Relaxed structures from a DFT study of an interstitial N2 molecule in amorphous InGaZnO4 (cooled at 3 K/ps)

They can include metastable forms and reference structures, such as a clean host or a free molecule. Learned potentials proposed many of the starting structures, and made any amorphous part.

A periodic cell (Ga24In24N2O96Zn24), relaxed in r2SCAN:
170
Lattice="12.7568 0 0 0 12.7568 0 0 0 12.7568" pbc="T T T"
O 12.39 8.262 0.137
Zn 2.553 10.667 0.066
O 9.624 1.126 0.218
O 4.849 3.896 0.396
O 2.544 8.599 0.356
Ga 8.607 9.016 0.447
O 4.79 10.384 0.367
O 9.884 10.476 0.416
O 1.672 5.37 0.583
O 5.174 0.731 0.739
O 5.274 7.364 0.717
O 9.546 7.421 0.67
Zn 12.563 4.692 0.886
Ga 4.24 8.768 1.089
In 11.91 10.149 1.166
O 11.808 2.953 1.298
Ga 8.413 4.354 1.331
Zn 5.284 5.565 1.254
In 6.25 11.644 1.31
Zn 5.771 2.501 1.425
In 1.152 7.385 1.434
O 2.546 2.342 1.466
Zn 12.539 0.993 1.614
O 2.402 11.78 1.723
O 7.13 5.533 1.846
O 7.631 2.749 1.94
O 7.717 9.68 1.947
Zn 8.955 1.259 1.997
Zn 2.571 4.274 1.996
O 12.217 6.14 2.158
O 11.484 12.062 2.199
O 7.886 12.46 2.415
In 3.578 0.73 2.47
O 9.761 4.761 2.515
O 0.587 9.252 2.563
In 9.36 10.973 2.637
In 10.294 6.88 2.676
O 10.663 9.229 2.783
O 4.176 5.233 2.902
O 3.827 8.973 2.924
O 5.034 12.034 3.05
O 4.963 2.27 3.189
O 2.057 6.78 3.21
In 11.145 3.277 3.287
In 1.997 10.574 3.344
O 12.602 1.4 3.532
O 1.343 3.864 3.517
Ga 7.121 6.064 3.613
Ga 3.865 7.124 3.605
O 9.609 1.949 3.762
O 8.548 7.218 3.754
O 5.802 7.331 3.943
Zn 7.44 8.841 3.877
Zn 7.768 2.816 3.97
Ga 4.79 3.858 4.015
Ga 12.07 9.261 4.03
Zn 4.805 10.299 4.066
Zn 6.669 12.492 4.051
Ga 11.764 12.466 4.116
In 0.538 5.691 4.231
O 2.583 0.901 4.429
Ga 1.31 2.276 4.445
O 6.601 4.37 4.412
O 12.043 7.38 4.487
O 6.655 10.546 4.47
O 0.154 10.994 4.501
O 9.96 11.753 4.492
O 11.675 4.45 4.866
O 7.368 1.21 5.043
O 3.136 10.646 5.092
O 3.606 3.853 5.422
O 3.582 7.124 5.45
In 9.388 0.81 5.698
O 11.191 9.414 5.716
O 11.459 0.578 5.813
O 8.243 9.158 5.949
Zn 5.462 7.215 6.132
Zn 10.343 4.717 6.18
Ga 3.113 5.5 6.196
Ga 11.338 7.629 6.169
Zn 9.673 10.561 6.217
In 3.024 12.495 6.197
O 0.914 2.489 6.26
O 8.76 3.468 6.318
O 7.101 6.308 6.337
O 9.874 6.571 6.278
Zn 6.976 4.41 6.432
O 1.286 5.638 6.426
O 5.238 12.264 6.494
Zn 6.296 1.163 6.612
O 1.136 8.844 6.627
O 5.218 9.052 6.596
In 6.676 10.492 6.632
Ga 8.393 7.521 6.75
In 3.176 9.114 6.78
O 8.291 11.964 6.792
In 12.72 10.515 6.874
Ga 0.005 1.043 7.001
O 1.076 12.289 6.992
Zn 3.89 2.82 7.078
O 5.901 2.989 7.228
O 4.439 5.517 7.441
Zn 0.725 4.003 7.519
O 10.892 11.049 7.781
O 3.461 1.082 7.932
O 11.83 7.532 7.903
O 9.802 1.32 7.99
Ga 9.311 3.116 8.068
O 10.799 4.178 8.096
O 3.26 10.947 8.085
In 1.02 7.104 8.193
O 2.612 3.658 8.388
O 2.968 7.737 8.385
O 8.683 8.107 8.484
In 4.902 12.253 8.639
O 6.574 0.904 8.653
O 12.64 1.636 8.73
In 8.325 12.425 8.826
N 6.003 6.941 8.906
O 6.694 10.793 8.924
Ga 3.842 4.946 9.045
Ga 6.422 2.702 9.094
O 0.355 5.102 9.144
N 6.875 6.303 9.089
Zn 10.37 7.522 9.091
O 0.293 10.309 9.24
O 8.056 3.547 9.345
Ga 2.003 11.085 9.401
In 2.076 1.909 9.531
Ga 11.093 10.613 9.545
Ga 10.952 1.289 9.605
Zn 8.078 9.372 9.726
O 5.104 3.804 9.759
Ga 11.44 4.593 9.865
O 9.27 10.892 10.036
O 1.653 12.684 10.214
O 10.062 5.958 10.272
O 9.078 0.85 10.401
In 3.287 7.969 10.437
O 1.203 7.342 10.455
O 11.104 8.852 10.476
O 10.969 2.897 10.564
O 3.443 5.785 10.614
O 11.421 12.38 10.563
O 4.811 12.152 10.691
Zn 8.437 4.976 10.755
O 5.185 8.544 10.779
O 2.501 9.998 10.847
O 1.338 3.195 11.145
In 0.442 9.133 11.104
In 1.42 5.282 11.16
In 5.888 10.416 11.207
O 3.456 1.773 11.284
O 6.379 2.234 11.277
Ga 0.297 12.475 11.433
Ga 5.571 4.043 11.516
O 6.752 5.461 11.567
O 7.668 8.815 11.624
Ga 5.019 0.93 11.679
Zn 8.286 2.103 11.665
O 12.058 5.267 11.779
Zn 6.313 7.326 11.824
In 10.939 7.051 11.943
In 9.32 12.063 11.879
O 7.249 11.695 12.206
O 8.973 3.866 12.386
O 0.4 10.881 12.373
Ga 2.085 2.17 12.482
Zn 10.741 2.782 12.467
O 0.613 0.983 12.675

A periodic cell (Ga24In24N2O96Zn24), relaxed in HSE06:
170
Lattice="12.7568 0 0 0 12.7568 0 0 0 12.7568" pbc="T T T"
O 12.401 8.264 0.135
Zn 2.531 10.653 0.098
O 9.617 1.113 0.209
O 4.872 3.899 0.383
O 2.54 8.614 0.401
Ga 8.618 9.028 0.435
O 4.81 10.38 0.389
O 9.896 10.481 0.402
O 1.655 5.38 0.594
O 9.562 7.435 0.641
O 5.176 0.73 0.734
O 5.261 7.363 0.709
Zn 12.542 4.712 0.896
Ga 4.244 8.77 1.104
In 11.914 10.14 1.164
O 11.794 2.962 1.307
Ga 8.405 4.338 1.323
Zn 5.279 5.567 1.251
In 6.245 11.667 1.307
Zn 5.758 2.5 1.428
In 1.149 7.391 1.447
O 2.558 2.335 1.466
Zn 12.524 0.996 1.615
O 7.131 5.525 1.831
O 2.416 11.781 1.755
O 7.624 2.745 1.947
Zn 8.939 1.256 1.989
Zn 2.553 4.273 2.002
O 7.761 9.671 1.955
O 12.201 6.163 2.167
O 11.481 12.048 2.196
O 7.896 12.441 2.404
In 3.581 0.734 2.492
O 9.761 4.763 2.484
In 10.275 6.879 2.635
O 0.59 9.262 2.564
In 9.382 10.972 2.62
O 10.674 9.223 2.772
O 4.173 5.239 2.899
O 3.839 8.962 2.938
O 5.048 12.049 3.048
O 4.952 2.285 3.192
O 2.049 6.769 3.212
In 11.124 3.284 3.284
In 1.982 10.582 3.358
O 12.596 1.392 3.533
O 1.336 3.865 3.53
Ga 7.125 6.06 3.59
Ga 3.853 7.119 3.604
O 8.556 7.202 3.738
O 9.61 1.949 3.758
O 5.811 7.324 3.924
Zn 7.453 8.838 3.862
Zn 7.764 2.811 3.978
Ga 4.787 3.871 4.016
Ga 12.071 9.253 4.025
Zn 6.697 12.472 4.046
Zn 4.798 10.317 4.075
Ga 11.761 12.46 4.112
In 0.533 5.689 4.236
O 2.586 0.916 4.44
Ga 1.294 2.273 4.446
O 6.602 4.379 4.404
O 12.089 7.392 4.514
O 6.656 10.537 4.473
O 0.146 10.991 4.492
O 9.958 11.748 4.477
O 11.658 4.461 4.844
O 7.384 1.198 5.049
O 3.124 10.668 5.09
O 3.622 3.872 5.429
O 3.602 7.115 5.448
In 9.393 0.786 5.686
O 11.199 9.416 5.71
O 11.451 0.569 5.81
Zn 5.494 7.277 6.049
O 8.235 9.156 5.968
Zn 10.342 4.732 6.184
Ga 3.126 5.511 6.212
Ga 11.349 7.639 6.17
Zn 9.678 10.551 6.218
In 3.02 12.504 6.202
O 0.887 2.49 6.253
O 8.753 3.496 6.325
O 9.882 6.59 6.282
Zn 6.971 4.426 6.429
O 1.298 5.64 6.436
O 7.092 6.328 6.352
O 5.237 12.263 6.501
Zn 6.301 1.157 6.612
O 1.148 8.871 6.646
O 5.201 9.091 6.562
In 6.68 10.5 6.627
Ga 8.398 7.521 6.767
In 3.176 9.134 6.796
O 8.303 11.963 6.795
In 12.725 10.52 6.869
Ga 12.754 1.039 6.996
O 1.07 12.29 6.966
Zn 3.889 2.831 7.085
O 5.902 2.987 7.223
Zn 0.743 4.005 7.524
O 4.403 5.487 7.489
O 10.909 11.024 7.781
O 3.464 1.072 7.925
O 11.846 7.525 7.898
O 9.8 1.325 7.988
Ga 9.309 3.115 8.059
O 10.794 4.175 8.097
O 3.258 10.954 8.103
In 1.024 7.102 8.198
O 2.596 3.617 8.412
O 2.953 7.759 8.382
O 8.689 8.094 8.499
In 4.906 12.25 8.633
O 6.575 0.905 8.651
O 12.638 1.615 8.728
In 8.318 12.422 8.823
N 5.978 6.992 8.877
O 6.704 10.796 8.904
Ga 6.419 2.704 9.076
Ga 3.817 4.903 9.077
N 6.812 6.318 9.067
Zn 10.385 7.521 9.088
O 0.354 5.103 9.155
O 8.052 3.542 9.336
O 0.294 10.317 9.264
Ga 2.008 11.074 9.423
In 2.072 1.888 9.544
Ga 11.102 10.617 9.549
Ga 10.95 1.287 9.598
Zn 8.078 9.378 9.721
O 5.097 3.777 9.776
Ga 11.442 4.587 9.859
O 9.277 10.897 10.028
O 1.644 12.675 10.219
O 10.08 5.955 10.275
O 9.079 0.833 10.391
In 3.287 7.962 10.417
O 1.207 7.347 10.458
O 11.114 8.849 10.478
O 10.973 2.892 10.561
O 3.412 5.786 10.61
O 11.421 12.382 10.563
Zn 8.45 4.973 10.748
O 4.846 12.15 10.68
O 5.166 8.556 10.789
O 2.497 9.981 10.86
In 0.447 9.131 11.106
O 1.363 3.198 11.155
In 1.408 5.283 11.174
In 5.879 10.411 11.232
O 3.44 1.73 11.289
O 6.381 2.223 11.286
Ga 0.291 12.469 11.436
Ga 5.61 4.032 11.516
O 6.76 5.467 11.541
Zn 8.289 2.091 11.645
O 7.657 8.829 11.627
Ga 5.018 0.926 11.676
O 12.057 5.275 11.785
Zn 6.306 7.332 11.822
In 10.958 7.061 11.93
In 9.312 12.057 11.87
O 7.254 11.673 12.218
O 8.96 3.85 12.381
O 0.398 10.878 12.378
Ga 2.085 2.157 12.487
Zn 10.733 2.774 12.467
O 0.608 0.978 12.677
